Relaxed surfaces of K2MnV2O7 (P-421m)

Miller indices refer to the conventional cell with roughly a = 8.6 Å, c = 5.5 Å. A slab's termination, or an adsorbate's site, needn't be the most stable one. Unless it was free, the lattice is the bulk crystal's, which may come from another functional.

A (101) slab (12 K, 6 Mn, 42 O and 12 V atoms), relaxed in r2SCAN+U with the first 34 atoms held:
72
Lattice="8.6079 0 0 0 10.2288 0 0 0 30.7843" pbc="T T F"
V 3.096 4.785 12.294
O 7.36 2.676 12.43
O 5.552 7.743 12.356
O 3.549 3.157 12.539
K 7.221 9.947 12.699
K 2.917 8.6 13.435
O 7.853 5.161 13.596
O 3.056 5.642 13.704
O 1.248 0.576 13.778
V 7.4 3.533 13.84
Mn 4.304 2.348 14.23
O 5.059 0.474 14.261
O 5.898 3.516 14.652
K 5.691 6.266 14.933
O 0 2.825 14.973
V 1.208 1.501 15.145
O 7.014 9.057 15.317
O 2.71 2.246 15.467
V 5.511 9.803 15.64
O 4.304 8.478 15.811
K 1.387 5.037 15.851
O 1.594 7.787 16.133
O 0.755 0.6 16.523
Mn 0 8.955 16.555
V 3.096 7.77 16.944
O 5.552 0.499 17.006
O 7.36 5.661 17.08
O 3.549 6.142 17.189
K 7.221 2.703 17.349
K 2.917 1.356 18.085
O 7.853 8.146 18.246
O 1.248 3.561 18.428
O 3.056 8.627 18.354
V 7.4 6.518 18.49
O 7.13 9.984 7.825
K 7.418 7.409 8.106
O 7.827 2.165 8.985
V 7.293 0.622 9.209
O 1.134 7.779 9.236
O 5.176 7.756 9.621
Mn 4.432 9.552 10.025
O 5.772 0.708 10.102
O 8.485 10.028 10.339
K 5.866 3.365 10.396
V 1.127 8.769 10.527
O 7.025 6.033 10.676
O 2.643 9.587 10.774
V 5.529 6.794 10.992
K 1.228 2.061 11.224
O 4.316 5.495 11.163
O 1.567 4.758 11.552
Mn 0.031 6.002 11.916
O 0.728 7.897 11.949
O 5.032 3.406 18.834
Mn 4.335 5.301 18.868
O 5.871 6.545 19.232
O 0.012 5.808 19.621
K 5.531 9.242 19.562
V 1.225 4.509 19.792
O 6.947 1.717 20.01
O 2.721 5.27 20.108
V 5.431 2.535 20.257
O 4.181 1.276 20.445
K 1.562 7.938 20.389
O 1.468 0.366 20.68
Mn 0.128 1.752 20.759
O 0.872 3.547 21.163
O 5.438 3.525 21.547
V 2.988 0.452 21.575
O 3.522 9.138 21.798
K 3.113 3.894 22.679
O 2.824 1.319 22.959

A (102) slab (16 K, 8 Mn, 56 O and 16 V atoms), relaxed in r2SCAN+U with the first 48 atoms held:
96
Lattice="8.6079 0 0 0 18.0808 0 0 0 29.0779" pbc="T T F"
O 5.059 5.656 12.114
O 5.552 13.17 12.143
K 1.387 17.853 12.194
V 7.4 8.721 12.494
Mn 4.304 7.475 12.566
O 7.014 3.795 12.712
O 7.853 10.357 12.677
O 3.056 10.794 12.905
O 4.304 3.108 13.04
K 7.221 15.212 13.041
O 1.594 2.357 13.173
V 5.511 4.432 13.215
V 1.208 6.421 13.232
O 5.898 8.495 13.274
O 0 7.745 13.407
K 2.917 13.722 13.406
O 7.36 0.059 13.542
O 2.71 7.058 13.736
O 3.549 0.496 13.771
Mn 0 3.377 13.881
V 3.096 2.132 13.953
O 0.755 5.197 14.333
K 5.691 11.081 14.254
O 1.248 15.763 14.305
O 5.059 15.541 14.745
O 5.552 4.974 14.773
K 1.387 9.657 14.824
V 7.4 0.525 15.125
Mn 4.304 17.36 15.197
O 7.853 2.161 15.307
O 7.014 13.679 15.342
O 3.056 2.598 15.536
K 7.221 7.016 15.672
O 4.304 12.992 15.671
O 1.594 12.242 15.804
V 5.511 14.317 15.846
O 5.898 0.299 15.905
V 1.208 16.306 15.863
K 2.917 5.526 16.037
O 0 17.63 16.038
O 7.36 9.944 16.172
O 3.549 10.381 16.401
O 2.71 16.943 16.366
Mn 0 13.262 16.512
V 3.096 12.017 16.584
K 5.691 2.885 16.884
O 1.248 7.567 16.935
O 0.755 15.081 16.964
K 7.422 13.942 8.046
O 7.129 16.516 8.365
O 1.19 14.082 9.143
O 5.145 13.835 9.495
K 1.283 8.028 9.898
V 7.298 17.009 9.923
O 7.779 0.499 10.081
O 7.122 12.078 10.106
Mn 4.475 15.452 10.4
O 4.401 11.239 10.459
O 1.608 10.542 10.57
V 5.568 12.575 10.584
K 7.321 5.5 10.682
V 1.162 14.683 10.654
O 8.523 15.955 10.795
O 5.79 16.811 10.82
O 7.423 8.174 10.931
O 2.67 15.415 11.128
O 3.46 8.651 11.179
V 3.129 10.326 11.32
Mn 0.071 11.623 11.301
O 1.172 5.943 11.648
K 5.831 1.212 11.795
O 0.763 13.463 11.789
K 1.527 1.445 17.283
O 5.067 7.274 17.289
O 5.476 14.795 17.429
Mn 4.375 9.114 17.777
V 7.433 10.411 17.758
O 7.763 12.087 17.899
O 6.974 5.322 17.951
O 3.119 12.564 18.147
O 1.487 3.927 18.257
O 4.219 4.783 18.283
V 5.466 6.054 18.424
K 3.017 15.238 18.396
V 1.264 8.163 18.494
O 5.912 10.196 18.508
O 0.097 9.499 18.619
Mn 0.171 5.285 18.678
O 3.475 2.158 18.996
O 2.818 8.659 18.972
V 2.994 3.728 19.155
K 5.587 12.709 19.18
O 0.84 6.903 19.583
O 5.494 6.656 19.935
O 2.825 4.221 20.712
K 3.118 6.796 21.032
